Relaxed crystal structures

Y2In5Ge (Pmmm), relaxed in r2SCAN:
{"group": "Pmmm", "cell": {"a": 4.423, "b": 4.793, "c": 8.995}, "sites": [["Y", "2q", 0, 0, 0.2655], ["In", "1b", 0.5, 0, 0], ["In", "1e", 0, 0.5, 0], ["In", "1g", 0, 0.5, 0.5], ["In", "2t", 0.5, 0.5, 0.2541], ["Ge", "1d", 0.5, 0, 0.5]]}

Y3Ge5 (P-62m), relaxed in r2SCAN:
{"group": "P-62m", "cell": {"a": 6.911, "c": 4.165}, "sites": [["Y", "3f", 0.3581, 0, 0], ["Ge", "3g", 0.7441, 0, 0.5], ["Ge", "2d", "1/3", "2/3", 0.5]]}

InGe7 (P-43m), relaxed in r2SCAN:
{"group": "P-43m", "cell": {"a": 5.803}, "sites": [["In", "1a", 0, 0, 0], ["Ge", "3c", 0, 0.5, 0.5], ["Ge", "4e", 0.2575, 0.2575, 0.2575]]}
